Relaxed structures from a DFT study of the etch step *Al + *OH + HF(g) + NH3(g) → *Al-F + H2O(g) + NH3(g) (HF turning OH into H2O, with NH3 as the proton's relay) on amorphous Al2O3 with 7.2 OH per nm²

They can include metastable forms and reference structures, such as a clean host or a free molecule. Learned potentials proposed many of the starting structures, and made any amorphous part.

A slab (Al36FH18NO61), relaxed in r2SCAN+rVV10 with the first 52 atoms held:
117
Lattice="10.3634 0 0 -0.0736 10.699 0 0 0 27.5" pbc="T T F"
H 0.559 4.656 6
H 9.607 0.713 6.199
H 5.632 10.403 6.731
O 0.467 5.129 6.829
O 9.748 10.666 6.761
H 9.216 6.821 7.071
O 5.081 10.394 7.52
H 5.85 3.325 7.611
H 1.074 0.032 7.696
O 8.667 6.339 7.703
O 9.895 2.857 7.856
O 7.309 9.059 7.923
O 7.394 1.112 8.008
O 5.21 2.731 8.013
O 2.407 3.369 8.13
Al 9.449 4.684 8.081
Al 1.776 5.05 8.104
O 2.843 6.349 8.106
Al 8.641 10.293 8.097
O 1.708 0.529 8.281
Al 1.059 2.227 8.485
Al 5.694 1.061 8.626
O 7.882 4.029 8.639
O 9.609 8.793 8.656
Al 8.473 2.212 8.85
Al 5.698 9.097 8.78
Al 8.071 7.672 8.858
O 3.776 9.044 9.201
Al 3.864 3.176 9.336
O 0.419 4.942 9.326
O 9.387 0.712 9.424
Al 3.141 7.388 9.432
O 4.031 1.361 9.509
O 6.329 7.542 9.528
Al 2.936 10.63 9.5
O 5.972 10.427 9.972
Al 6.879 4.149 10.114
O 0.801 2.328 10.245
O 5.134 4.168 10.174
Al 10.305 8.272 10.16
O 1.593 7.613 10.329
O 9.011 7.104 10.36
O 7.605 2.534 10.503
O 2.728 4.054 10.619
Al 0.226 0.58 10.739
O 4.096 6.629 10.674
Al 0.954 4.024 10.781
O 1.936 10.629 10.955
O 7.274 5.504 11.122
Al 5.875 6.843 11.183
O 9.971 9.604 11.252
Al 4.009 4.947 11.604
Al 8.886 5.938 11.697
Al 5.936 10.133 11.651
O 10.056 4.556 11.963
Al 8.048 1.804 12.07
Al 1.975 7.261 12.084
O 9.783 1.361 12.201
O 6.348 8.421 12.173
O 7.09 0.44 12.514
O 4.425 10.546 12.499
O 2.453 5.634 12.566
O 5.232 5.953 12.616
O 0.255 7.444 12.696
Al 2.564 10.376 12.741
O 4.5 3.564 12.781
Al 10.057 9.146 12.898
O 2.744 8.499 13.063
O 7.617 3.066 13.211
O 2.266 1.456 13.286
O 8.607 5.94 13.509
O 0.866 10.217 13.54
Al 0.403 1.203 13.691
Al 3.452 2.597 13.812
Al 5.993 3.299 13.791
Al 9.682 4.397 13.811
Al 7.013 8.504 13.841
O 8.765 8.661 13.966
Al 5.127 0.168 14.148
Al 2.255 5.352 14.311
Al 5.109 6.121 14.317
O 0.257 2.911 14.372
O 5.011 1.889 14.512
Al 9.951 7.067 14.478
O 0.54 5.531 14.555
H 1.21 3.248 14.692
O 2.577 3.723 14.813
O 6.467 7.135 14.787
O 6.464 9.961 14.762
O 3.509 10.141 14.8
O 9.382 0.887 14.903
O 6.037 4.697 14.917
O 3.478 6.544 14.874
Al 2.827 8.349 14.953
Al 7.621 5.65 15.08
O 0.972 8.062 15.227
O 8.646 4.168 15.347
Al 7.959 10.623 15.554
H 3.133 10.674 15.632
Al 9.082 2.496 15.722
O 8.827 6.769 15.94
H 0.832 8.317 16.147
O 7.518 1.576 16.201
H 8.528 7.623 16.328
H 6.779 1.842 16.746
O 3.149 8.524 16.687
O 8.367 9.438 16.748
N 2.712 0.726 16.877
H 2.758 1.739 16.919
H 1.776 0.449 17.17
O 10.042 2.437 17.207
H 3.203 7.711 17.19
H 9.005 9.745 17.406
H 3.335 0.336 17.576
H 10.22 3.233 17.706
H 10.236 1.205 17.82
F 0.037 0.256 18.134

A slab (Al36FH18NO61), relaxed in r2SCAN+rVV10 with the first 52 atoms held:
117
Lattice="10.3634 0 0 -0.0736 10.699 0 0 0 27.5" pbc="T T F"
H 0.559 4.656 6
H 9.607 0.713 6.199
H 5.632 10.403 6.731
O 0.467 5.129 6.829
O 9.748 10.666 6.761
H 9.216 6.821 7.071
O 5.081 10.394 7.52
H 5.85 3.325 7.611
H 1.074 0.032 7.696
O 8.667 6.339 7.703
O 9.895 2.857 7.856
O 7.309 9.059 7.923
O 7.394 1.112 8.008
O 5.21 2.731 8.013
O 2.407 3.369 8.13
Al 9.449 4.684 8.081
Al 1.776 5.05 8.104
O 2.843 6.349 8.106
Al 8.641 10.293 8.097
O 1.708 0.529 8.281
Al 1.059 2.227 8.485
Al 5.694 1.061 8.626
O 7.882 4.029 8.639
O 9.609 8.793 8.656
Al 8.473 2.212 8.85
Al 5.698 9.097 8.78
Al 8.071 7.672 8.858
O 3.776 9.044 9.201
Al 3.864 3.176 9.336
O 0.419 4.942 9.326
O 9.387 0.712 9.424
Al 3.141 7.388 9.432
O 4.031 1.361 9.509
O 6.329 7.542 9.528
Al 2.936 10.63 9.5
O 5.972 10.427 9.972
Al 6.879 4.149 10.114
O 0.801 2.328 10.245
O 5.134 4.168 10.174
Al 10.305 8.272 10.16
O 1.593 7.613 10.329
O 9.011 7.104 10.36
O 7.605 2.534 10.503
O 2.728 4.054 10.619
Al 0.226 0.58 10.739
O 4.096 6.629 10.674
Al 0.954 4.024 10.781
O 1.936 10.629 10.955
O 7.274 5.504 11.122
Al 5.875 6.843 11.183
O 9.971 9.604 11.252
Al 4.009 4.947 11.604
Al 8.885 5.938 11.696
Al 5.937 10.133 11.653
O 10.056 4.556 11.963
Al 8.05 1.802 12.069
Al 1.974 7.263 12.084
O 9.785 1.363 12.201
O 6.347 8.42 12.172
O 7.101 0.431 12.509
O 4.427 10.546 12.504
O 2.452 5.635 12.565
O 5.231 5.952 12.616
O 0.254 7.446 12.697
Al 2.563 10.376 12.739
O 4.5 3.564 12.782
Al 10.055 9.148 12.898
O 2.745 8.5 13.063
O 7.615 3.062 13.211
O 2.267 1.454 13.287
O 8.607 5.941 13.508
O 0.866 10.217 13.54
Al 0.404 1.204 13.692
Al 3.452 2.597 13.812
Al 5.993 3.297 13.793
Al 9.683 4.397 13.811
Al 7.012 8.506 13.84
O 8.764 8.663 13.968
Al 5.121 0.165 14.157
Al 2.254 5.353 14.309
Al 5.11 6.12 14.316
O 0.258 2.911 14.372
O 5.008 1.888 14.514
Al 9.95 7.067 14.477
O 0.54 5.532 14.555
H 1.214 3.249 14.692
O 2.574 3.724 14.81
O 6.467 7.136 14.786
O 6.462 9.961 14.764
O 3.506 10.137 14.808
O 9.385 0.886 14.905
O 6.037 4.697 14.917
O 3.479 6.543 14.873
Al 2.826 8.346 14.953
Al 7.622 5.651 15.079
O 0.973 8.062 15.228
O 8.646 4.169 15.345
Al 7.962 10.622 15.554
H 3.124 10.661 15.646
Al 9.085 2.497 15.723
O 8.828 6.77 15.939
O 7.52 1.575 16.201
H 0.84 8.294 16.156
H 8.53 7.624 16.328
O 3.146 8.509 16.691
O 8.369 9.435 16.746
H 6.792 1.834 16.765
N 2.692 0.657 16.91
H 2.798 1.659 17.023
H 1.734 0.422 17.163
O 10.034 2.452 17.214
H 3.221 7.691 17.182
H 8.983 9.748 17.423
H 3.272 0.176 17.59
H 10.213 3.257 17.698
H 10.195 1.226 17.862
F 10.336 0.283 18.195

A slab (Al36FH18NO61), relaxed in r2SCAN+rVV10 with the first 52 atoms held:
117
Lattice="10.3634 0 0 -0.0736 10.699 0 0 0 27.5" pbc="T T F"
H 0.559 4.656 6
H 9.607 0.713 6.199
H 5.632 10.403 6.731
O 0.467 5.129 6.829
O 9.748 10.666 6.761
H 9.216 6.821 7.071
O 5.081 10.394 7.52
H 5.85 3.325 7.611
H 1.074 0.032 7.696
O 8.667 6.339 7.703
O 9.895 2.857 7.856
O 7.309 9.059 7.923
O 7.394 1.112 8.008
O 5.21 2.731 8.013
O 2.407 3.369 8.13
Al 9.449 4.684 8.081
Al 1.776 5.05 8.104
O 2.843 6.349 8.106
Al 8.641 10.293 8.097
O 1.708 0.529 8.281
Al 1.059 2.227 8.485
Al 5.694 1.061 8.626
O 7.882 4.029 8.639
O 9.609 8.793 8.656
Al 8.473 2.212 8.85
Al 5.698 9.097 8.78
Al 8.071 7.672 8.858
O 3.776 9.044 9.201
Al 3.864 3.176 9.336
O 0.419 4.942 9.326
O 9.387 0.712 9.424
Al 3.141 7.388 9.432
O 4.031 1.361 9.509
O 6.329 7.542 9.528
Al 2.936 10.63 9.5
O 5.972 10.427 9.972
Al 6.879 4.149 10.114
O 0.801 2.328 10.245
O 5.134 4.168 10.174
Al 10.305 8.272 10.16
O 1.593 7.613 10.329
O 9.011 7.104 10.36
O 7.605 2.534 10.503
O 2.728 4.054 10.619
Al 0.226 0.58 10.739
O 4.096 6.629 10.674
Al 0.954 4.024 10.781
O 1.936 10.629 10.955
O 7.274 5.504 11.122
Al 5.875 6.843 11.183
O 9.971 9.604 11.252
Al 4.009 4.947 11.604
Al 5.889 10.121 11.643
Al 8.892 5.934 11.702
O 10.052 4.547 11.948
Al 8.016 1.816 12.086
Al 1.985 7.266 12.084
O 9.744 1.329 12.198
O 6.376 8.45 12.198
O 4.392 10.528 12.509
O 6.89 0.555 12.572
O 2.478 5.651 12.574
O 5.232 5.976 12.623
O 0.259 7.413 12.659
Al 2.556 10.395 12.685
O 4.515 3.57 12.766
Al 10.096 9.119 12.899
O 2.725 8.534 13.067
O 7.638 3.125 13.18
O 2.321 1.421 13.327
O 8.607 5.912 13.517
O 0.878 10.227 13.529
Al 0.402 1.209 13.69
Al 3.502 2.588 13.835
Al 6.014 3.339 13.778
Al 9.66 4.342 13.804
Al 7.064 8.513 13.884
O 8.817 8.618 13.97
Al 5.357 0.234 14.051
O 0.318 2.917 14.292
Al 2.266 5.355 14.316
Al 5.128 6.149 14.327
O 5.083 1.913 14.491
O 0.543 5.497 14.537
Al 9.951 7.023 14.458
H 1.25 3.25 14.618
O 2.637 3.741 14.805
O 6.489 7.149 14.813
O 6.641 10.01 14.792
O 9.392 0.931 14.887
O 6.045 4.719 14.913
O 3.489 6.577 14.891
Al 2.832 8.339 14.94
O 3.912 9.961 14.921
Al 7.64 5.617 15.104
O 0.967 8.038 15.163
O 8.646 4.1 15.352
Al 8.096 10.612 15.669
Al 9.142 2.475 15.884
O 8.857 6.721 15.943
H 3.932 10.028 15.893
H 0.806 8.351 16.063
H 8.596 7.58 16.347
O 7.753 1.451 16.589
O 2.93 8.633 16.712
O 8.606 9.349 16.761
O 10.304 2.57 17.184
H 0.524 3.33 17.183
H 3.07 7.883 17.288
H 7.673 1.273 17.556
H 8.315 9.568 17.661
H 0.206 1.301 18.303
H 0.424 10.363 18.488
F 8.016 0.271 18.902
N 0.062 0.473 18.919
H 9.211 0.345 18.981
H 0.492 0.632 19.821

A slab (Al36FH13O60), relaxed in r2SCAN+rVV10 with the first 52 atoms held:
110
Lattice="10.3634 0 0 -0.0736 10.699 0 0 0 27.5" pbc="T T F"
H 0.559 4.656 6
H 9.607 0.713 6.199
H 5.632 10.403 6.731
O 0.467 5.129 6.829
O 9.748 10.666 6.761
H 9.216 6.821 7.071
O 5.081 10.394 7.52
H 5.85 3.325 7.611
H 1.074 0.032 7.696
O 8.667 6.339 7.703
O 9.895 2.857 7.856
O 7.309 9.059 7.923
O 7.394 1.112 8.008
O 5.21 2.731 8.013
O 2.407 3.369 8.13
Al 9.449 4.684 8.081
Al 1.776 5.05 8.104
O 2.843 6.349 8.106
Al 8.641 10.293 8.097
O 1.708 0.529 8.281
Al 1.059 2.227 8.485
Al 5.694 1.061 8.626
O 7.882 4.029 8.639
O 9.609 8.793 8.656
Al 8.473 2.212 8.85
Al 5.698 9.097 8.78
Al 8.071 7.672 8.858
O 3.776 9.044 9.201
Al 3.864 3.176 9.336
O 0.419 4.942 9.326
O 9.387 0.712 9.424
Al 3.141 7.388 9.432
O 4.031 1.361 9.509
O 6.329 7.542 9.528
Al 2.936 10.63 9.5
O 5.972 10.427 9.972
Al 6.879 4.149 10.114
O 0.801 2.328 10.245
O 5.134 4.168 10.174
Al 10.305 8.272 10.16
O 1.593 7.613 10.329
O 9.011 7.104 10.36
O 7.605 2.534 10.503
O 2.728 4.054 10.619
Al 0.226 0.58 10.739
O 4.096 6.629 10.674
Al 0.954 4.024 10.781
O 1.936 10.629 10.955
O 7.274 5.504 11.122
Al 5.875 6.843 11.183
O 9.971 9.604 11.252
Al 4.009 4.947 11.604
Al 5.886 10.12 11.641
Al 8.89 5.931 11.7
O 10.055 4.546 11.951
Al 8.014 1.818 12.09
Al 1.99 7.266 12.082
O 9.743 1.326 12.212
O 6.374 8.45 12.193
O 4.388 10.531 12.505
O 6.884 0.555 12.577
O 2.479 5.651 12.571
O 5.236 5.972 12.621
O 0.273 7.426 12.667
Al 2.552 10.399 12.684
O 4.516 3.567 12.769
Al 10.094 9.126 12.897
O 2.732 8.539 13.058
O 7.63 3.123 13.18
O 2.312 1.423 13.328
O 8.615 5.927 13.51
O 0.879 10.224 13.535
Al 0.397 1.205 13.715
Al 3.494 2.59 13.832
Al 6.012 3.335 13.785
Al 9.677 4.36 13.81
Al 7.068 8.507 13.874
Al 5.36 0.236 14.038
O 8.819 8.616 13.961
O 0.308 2.915 14.337
Al 2.271 5.362 14.319
Al 5.133 6.145 14.326
O 5.07 1.909 14.498
O 0.549 5.51 14.532
Al 9.961 7.037 14.458
H 1.252 3.253 14.654
O 2.626 3.742 14.796
O 6.495 7.146 14.805
O 6.63 9.995 14.787
O 9.399 0.923 14.926
O 6.048 4.717 14.917
O 3.498 6.583 14.87
Al 2.84 8.332 14.918
O 3.911 9.955 14.918
Al 7.645 5.628 15.096
O 0.991 8.033 15.185
O 8.658 4.135 15.341
Al 8.049 10.654 15.665
Al 9.174 2.513 15.867
O 8.86 6.74 15.94
H 3.896 10.087 15.878
H 0.88 8.215 16.126
H 8.573 7.584 16.347
O 7.613 1.562 16.371
F 2.938 8.542 16.631
O 8.477 9.412 16.797
H 7.032 1.765 17.104
O 10.137 2.462 17.284
H 0.302 3.208 17.56
H 8.985 9.648 17.576

A slab (Al36FH13O60), relaxed in r2SCAN+rVV10 with the first 52 atoms held:
110
Lattice="10.3634 0 0 -0.0736 10.699 0 0 0 27.5" pbc="T T F"
H 0.559 4.656 6
H 9.607 0.713 6.199
H 5.632 10.403 6.731
O 0.467 5.129 6.829
O 9.748 10.666 6.761
H 9.216 6.821 7.071
O 5.081 10.394 7.52
H 5.85 3.325 7.611
H 1.074 0.032 7.696
O 8.667 6.339 7.703
O 9.895 2.857 7.856
O 7.309 9.059 7.923
O 7.394 1.112 8.008
O 5.21 2.731 8.013
O 2.407 3.369 8.13
Al 9.449 4.684 8.081
Al 1.776 5.05 8.104
O 2.843 6.349 8.106
Al 8.641 10.293 8.097
O 1.708 0.529 8.281
Al 1.059 2.227 8.485
Al 5.694 1.061 8.626
O 7.882 4.029 8.639
O 9.609 8.793 8.656
Al 8.473 2.212 8.85
Al 5.698 9.097 8.78
Al 8.071 7.672 8.858
O 3.776 9.044 9.201
Al 3.864 3.176 9.336
O 0.419 4.942 9.326
O 9.387 0.712 9.424
Al 3.141 7.388 9.432
O 4.031 1.361 9.509
O 6.329 7.542 9.528
Al 2.936 10.63 9.5
O 5.972 10.427 9.972
Al 6.879 4.149 10.114
O 0.801 2.328 10.245
O 5.134 4.168 10.174
Al 10.305 8.272 10.16
O 1.593 7.613 10.329
O 9.011 7.104 10.36
O 7.605 2.534 10.503
O 2.728 4.054 10.619
Al 0.226 0.58 10.739
O 4.096 6.629 10.674
Al 0.954 4.024 10.781
O 1.936 10.629 10.955
O 7.274 5.504 11.122
Al 5.875 6.843 11.183
O 9.971 9.604 11.252
Al 4.009 4.947 11.604
Al 5.886 10.122 11.642
Al 8.892 5.934 11.701
O 10.056 4.544 11.955
Al 8.014 1.816 12.088
Al 1.986 7.266 12.084
O 9.746 1.332 12.212
O 6.37 8.449 12.192
O 4.387 10.535 12.501
O 6.891 0.55 12.575
O 2.476 5.648 12.568
O 5.235 5.97 12.621
O 0.263 7.421 12.661
Al 2.551 10.393 12.688
O 4.51 3.568 12.771
Al 10.093 9.123 12.897
O 2.734 8.531 13.063
O 7.628 3.118 13.182
O 2.304 1.426 13.319
O 8.611 5.927 13.51
O 0.879 10.223 13.53
Al 0.403 1.205 13.709
Al 3.489 2.585 13.829
Al 6.009 3.334 13.781
Al 9.679 4.367 13.812
Al 7.06 8.507 13.872
Al 5.34 0.232 14.046
O 8.812 8.621 13.962
Al 2.265 5.353 14.313
Al 5.127 6.142 14.325
O 0.294 2.91 14.368
O 5.068 1.911 14.499
O 0.547 5.516 14.529
Al 9.954 7.04 14.462
H 1.256 3.252 14.681
O 2.604 3.729 14.788
O 6.487 7.145 14.804
O 6.618 9.994 14.786
O 9.409 0.906 14.924
O 6.044 4.714 14.917
O 3.489 6.564 14.877
Al 2.844 8.332 14.935
O 3.882 9.986 14.909
Al 7.639 5.629 15.094
O 0.976 8.047 15.172
O 8.653 4.138 15.341
Al 8.043 10.652 15.655
Al 9.18 2.513 15.822
O 8.85 6.739 15.94
H 3.882 10.062 15.88
H 0.822 8.393 16.059
O 7.626 1.569 16.356
H 8.568 7.581 16.352
O 3.001 8.613 16.688
O 8.482 9.415 16.79
H 6.942 1.823 16.975
F 10.129 2.515 17.189
H 2.944 7.878 17.297
H 8.923 9.658 17.605

A slab (Al36FH13O60), relaxed in r2SCAN+rVV10 with the first 52 atoms held:
110
Lattice="10.3634 0 0 -0.0736 10.699 0 0 0 27.5" pbc="T T F"
H 0.559 4.656 6
H 9.607 0.713 6.199
H 5.632 10.403 6.731
O 0.467 5.129 6.829
O 9.748 10.666 6.761
H 9.216 6.821 7.071
O 5.081 10.394 7.52
H 5.85 3.325 7.611
H 1.074 0.032 7.696
O 8.667 6.339 7.703
O 9.895 2.857 7.856
O 7.309 9.059 7.923
O 7.394 1.112 8.008
O 5.21 2.731 8.013
O 2.407 3.369 8.13
Al 9.449 4.684 8.081
Al 1.776 5.05 8.104
O 2.843 6.349 8.106
Al 8.641 10.293 8.097
O 1.708 0.529 8.281
Al 1.059 2.227 8.485
Al 5.694 1.061 8.626
O 7.882 4.029 8.639
O 9.609 8.793 8.656
Al 8.473 2.212 8.85
Al 5.698 9.097 8.78
Al 8.071 7.672 8.858
O 3.776 9.044 9.201
Al 3.864 3.176 9.336
O 0.419 4.942 9.326
O 9.387 0.712 9.424
Al 3.141 7.388 9.432
O 4.031 1.361 9.509
O 6.329 7.542 9.528
Al 2.936 10.63 9.5
O 5.972 10.427 9.972
Al 6.879 4.149 10.114
O 0.801 2.328 10.245
O 5.134 4.168 10.174
Al 10.305 8.272 10.16
O 1.593 7.613 10.329
O 9.011 7.104 10.36
O 7.605 2.534 10.503
O 2.728 4.054 10.619
Al 0.226 0.58 10.739
O 4.096 6.629 10.674
Al 0.954 4.024 10.781
O 1.936 10.629 10.955
O 7.274 5.504 11.122
Al 5.875 6.843 11.183
O 9.971 9.604 11.252
Al 4.009 4.947 11.604
Al 5.891 10.121 11.642
Al 8.892 5.933 11.7
O 10.055 4.547 11.953
Al 8.015 1.817 12.087
Al 1.987 7.267 12.084
O 9.745 1.331 12.209
O 6.374 8.448 12.194
O 4.39 10.532 12.496
O 6.897 0.547 12.576
O 2.474 5.649 12.568
O 5.234 5.974 12.622
O 0.265 7.422 12.664
Al 2.553 10.395 12.691
O 4.509 3.57 12.767
Al 10.094 9.124 12.898
O 2.73 8.533 13.066
O 7.623 3.124 13.173
O 2.308 1.428 13.317
O 8.613 5.927 13.512
O 0.877 10.227 13.534
Al 0.402 1.209 13.706
Al 3.491 2.588 13.83
Al 6.007 3.335 13.778
Al 9.678 4.36 13.809
Al 7.062 8.508 13.875
Al 5.335 0.234 14.044
O 8.814 8.622 13.969
O 0.308 2.916 14.337
Al 2.268 5.354 14.312
Al 5.125 6.146 14.327
O 5.069 1.912 14.492
O 0.548 5.515 14.536
Al 9.957 7.038 14.462
H 1.255 3.251 14.657
O 2.621 3.737 14.797
O 6.491 7.145 14.808
O 6.612 9.996 14.79
O 9.401 0.925 14.918
O 6.04 4.715 14.914
O 3.486 6.57 14.877
Al 2.84 8.337 14.941
O 3.87 10.001 14.898
Al 7.637 5.614 15.086
O 0.97 8.049 15.185
O 8.651 4.125 15.333
Al 8.045 10.664 15.635
Al 9.186 2.512 15.874
O 8.852 6.719 15.944
H 3.856 10.094 15.868
H 0.791 8.443 16.049
O 7.637 1.539 16.403
H 8.549 7.537 16.367
O 3.029 8.637 16.683
F 8.51 9.457 16.708
H 7.103 1.715 17.178
O 10.154 2.506 17.282
H 2.892 7.944 17.327
H 0.338 3.252 17.519

A slab (Al36FH13O60), relaxed in r2SCAN+rVV10 with the first 52 atoms held:
110
Lattice="10.3634 0 0 -0.0736 10.699 0 0 0 27.5" pbc="T T F"
H 0.56 4.66 6
H 9.61 0.71 6.2
H 5.63 10.4 6.73
O 0.47 5.13 6.83
O 9.75 10.67 6.76
H 9.22 6.82 7.07
O 5.08 10.39 7.52
H 5.85 3.33 7.61
H 1.07 0.03 7.7
O 8.67 6.34 7.7
O 9.89 2.86 7.86
O 7.31 9.06 7.92
O 7.39 1.11 8.01
O 5.21 2.73 8.01
O 2.41 3.37 8.13
Al 9.45 4.68 8.08
Al 1.78 5.05 8.1
O 2.84 6.35 8.11
Al 8.64 10.29 8.1
O 1.71 0.53 8.28
Al 1.06 2.23 8.48
Al 5.69 1.06 8.63
O 7.88 4.03 8.64
O 9.61 8.79 8.66
Al 8.47 2.21 8.85
Al 5.7 9.1 8.78
Al 8.07 7.67 8.86
O 3.78 9.04 9.2
Al 3.86 3.18 9.34
O 0.42 4.94 9.33
O 9.39 0.71 9.42
Al 3.14 7.39 9.43
O 4.03 1.36 9.51
O 6.33 7.54 9.53
Al 2.94 10.63 9.5
O 5.97 10.43 9.97
Al 6.88 4.15 10.11
O 0.8 2.33 10.24
O 5.13 4.17 10.17
Al -0.053 8.27 10.16
O 1.59 7.61 10.33
O 9.01 7.1 10.36
O 7.6 2.53 10.5
O 2.73 4.05 10.62
Al 0.23 0.58 10.74
O 4.1 6.63 10.67
Al 0.95 4.02 10.78
O 1.94 10.63 10.96
O 7.27 5.5 11.12
Al 5.88 6.84 11.18
O 9.97 9.6 11.25
Al 4.01 4.95 11.6
Al 5.887 10.119 11.64
Al 8.888 5.927 11.698
O 10.052 4.543 11.951
Al 8.015 1.817 12.087
Al 1.99 7.266 12.083
O 9.745 1.326 12.21
O 6.379 8.45 12.19
O 4.39 10.531 12.504
O 6.886 0.553 12.575
O 2.48 5.651 12.57
O 5.236 5.974 12.619
O 0.274 7.426 12.669
Al 2.554 10.398 12.687
O 4.517 3.569 12.766
Al 10.094 9.125 12.896
O 2.733 8.539 13.059
O 7.632 3.122 13.177
O 2.314 1.422 13.331
O 8.614 5.926 13.508
O 0.879 10.224 13.534
Al 0.398 1.204 13.715
Al 3.496 2.591 13.83
Al 6.013 3.336 13.782
Al 9.677 4.359 13.809
Al 7.07 8.507 13.873
Al 5.362 0.236 14.037
O 8.82 8.616 13.961
O 0.308 2.914 14.336
Al 2.272 5.361 14.318
Al 5.133 6.145 14.325
O 5.072 1.909 14.496
O 0.549 5.508 14.531
Al 9.963 7.037 14.457
H 1.252 3.252 14.653
O 2.628 3.742 14.795
O 6.496 7.146 14.804
O 6.632 9.995 14.785
O 9.4 0.923 14.925
O 6.049 4.717 14.914
O 3.499 6.583 14.87
Al 2.842 8.33 14.919
O 3.915 9.953 14.919
Al 7.645 5.627 15.094
O 0.992 8.031 15.186
O 8.658 4.133 15.34
Al 8.051 10.653 15.665
Al 9.176 2.513 15.868
O 8.86 6.739 15.939
H 3.902 10.083 15.879
H 0.882 8.212 16.128
H 8.574 7.583 16.346
O 7.616 1.561 16.372
F 2.939 8.542 16.632
O 8.476 9.411 16.798
H 7.034 1.765 17.103
O 10.14 2.465 17.282
H 0.306 3.212 17.555
H 8.979 9.645 17.579

A slab (Al36FH13O60), relaxed in r2SCAN+rVV10 with the first 52 atoms held:
110
Lattice="10.3634 0 0 -0.0736 10.699 0 0 0 27.5" pbc="T T F"
H 0.56 4.66 6
H 9.61 0.71 6.2
H 5.63 10.4 6.73
O 0.47 5.13 6.83
O 9.75 10.67 6.76
H 9.22 6.82 7.07
O 5.08 10.39 7.52
H 5.85 3.33 7.61
H 1.07 0.03 7.7
O 8.67 6.34 7.7
O 9.89 2.86 7.86
O 7.31 9.06 7.92
O 7.39 1.11 8.01
O 5.21 2.73 8.01
O 2.41 3.37 8.13
Al 9.45 4.68 8.08
Al 1.78 5.05 8.1
O 2.84 6.35 8.11
Al 8.64 10.29 8.1
O 1.71 0.53 8.28
Al 1.06 2.23 8.48
Al 5.69 1.06 8.63
O 7.88 4.03 8.64
O 9.61 8.79 8.66
Al 8.47 2.21 8.85
Al 5.7 9.1 8.78
Al 8.07 7.67 8.86
O 3.78 9.04 9.2
Al 3.86 3.18 9.34
O 0.42 4.94 9.33
O 9.39 0.71 9.42
Al 3.14 7.39 9.43
O 4.03 1.36 9.51
O 6.33 7.54 9.53
Al 2.94 10.63 9.5
O 5.97 10.43 9.97
Al 6.88 4.15 10.11
O 0.8 2.33 10.24
O 5.13 4.17 10.17
Al -0.053 8.27 10.16
O 1.59 7.61 10.33
O 9.01 7.1 10.36
O 7.6 2.53 10.5
O 2.73 4.05 10.62
Al 0.23 0.58 10.74
O 4.1 6.63 10.67
Al 0.95 4.02 10.78
O 1.94 10.63 10.96
O 7.27 5.5 11.12
Al 5.88 6.84 11.18
O 9.97 9.6 11.25
Al 4.01 4.95 11.6
Al 5.889 10.122 11.642
Al 8.889 5.929 11.699
O 10.053 4.541 11.955
Al 8.017 1.816 12.085
Al 1.987 7.267 12.085
O 9.749 1.332 12.21
O 6.373 8.448 12.19
O 4.39 10.534 12.502
O 6.898 0.548 12.572
O 2.477 5.649 12.567
O 5.236 5.971 12.618
O 0.268 7.424 12.666
Al 2.554 10.392 12.691
O 4.512 3.57 12.769
Al 10.091 9.124 12.896
O 2.738 8.531 13.064
O 7.632 3.118 13.181
O 2.305 1.426 13.32
O 8.61 5.927 13.508
O 0.879 10.222 13.53
Al 0.404 1.202 13.71
Al 3.49 2.586 13.826
Al 6.011 3.333 13.779
Al 9.677 4.364 13.811
Al 7.061 8.507 13.871
Al 5.336 0.23 14.049
O 8.812 8.621 13.963
Al 2.265 5.353 14.312
Al 5.129 6.139 14.322
O 0.293 2.907 14.369
O 5.069 1.911 14.497
O 0.546 5.514 14.527
Al 9.958 7.041 14.461
H 1.255 3.251 14.681
O 2.603 3.729 14.786
O 6.487 7.145 14.803
O 6.614 9.992 14.786
O 9.406 0.905 14.922
O 6.046 4.713 14.915
O 3.492 6.561 14.877
Al 2.847 8.329 14.935
O 3.876 9.991 14.908
Al 7.641 5.629 15.093
O 0.985 8.041 15.179
O 8.652 4.137 15.341
Al 8.041 10.65 15.654
Al 9.18 2.511 15.821
O 8.851 6.742 15.937
H 3.881 10.055 15.88
H 0.853 8.326 16.092
H 8.566 7.585 16.347
O 7.623 1.57 16.352
O 3.014 8.605 16.691
O 8.47 9.412 16.792
H 6.95 1.82 16.984
F 10.128 2.508 17.189
H 3.092 7.862 17.288
H 8.932 9.649 17.597
